Relaxed crystal structures

NaCeSe2 (R-3m), relaxed in r2SCAN:
{"group": "R-3m", "cell": {"a": 4.322, "c": 20.733}, "sites": [["Na", "3a", 0, 0, 0], ["Ce", "3b", 0, 0, 0.5], ["Se", "6c", 0, 0, 0.2459]]}

LiScS2 (I41/amd), relaxed in r2SCAN:
{"group": "I4_1/amd", "origin": 1, "cell": {"a": 5.164, "c": 10.674}, "sites": [["Sc", "4a", 0, 0, 0], ["Li", "4b", 0, 0, 0.5], ["S", "8e", 0, 0, 0.2399]]}

LiScS2 (C2), relaxed in r2SCAN:
{"group": "C2", "cell": {"a": 6.375, "b": 11.138, "c": 6.363, "beta": 109.21}, "sites": [["Sc", "2a", 0, -0.0025, 0], ["Li", "2a", 0, 0.3355, 0], ["Li", "2a", 0, 0.6658, 0], ["Sc", "2b", 0, 0.1677, 0.5], ["Sc", "2b", 0, 0.5, 0.5], ["Li", "2b", 0, 0.8393, 0.5], ["S", "4c", 0.2465, 0.006, 0.7481], ["S", "4c", 0.2437, 0.3368, 0.7476], ["S", "4c", 0.2554, 0.6592, 0.7468]]}

LiScS2 (P-3m1), relaxed in r2SCAN:
{"group": "P-3m1", "cell": {"a": 3.654, "c": 6.25}, "sites": [["Sc", "1a", 0, 0, 0], ["Li", "1b", 0, 0, 0.5], ["S", "2d", "1/3", "2/3", 0.2383]]}

LiLuS2 (C2), relaxed in r2SCAN:
{"group": "C2", "cell": {"a": 6.565, "b": 11.43, "c": 6.553, "beta": 109.01}, "sites": [["Lu", "2a", 0, -0.002, 0], ["Li", "2a", 0, 0.3358, 0], ["Li", "2a", 0, 0.6646, 0], ["Lu", "2b", 0, 0.1706, 0.5], ["Lu", "2b", 0, 0.5026, 0.5], ["Li", "2b", 0, 0.8403, 0.5], ["S", "4c", 0.2476, 0.0054, 0.7485], ["S", "4c", 0.2452, 0.3368, 0.7487], ["S", "4c", 0.2536, 0.6632, 0.7497]]}
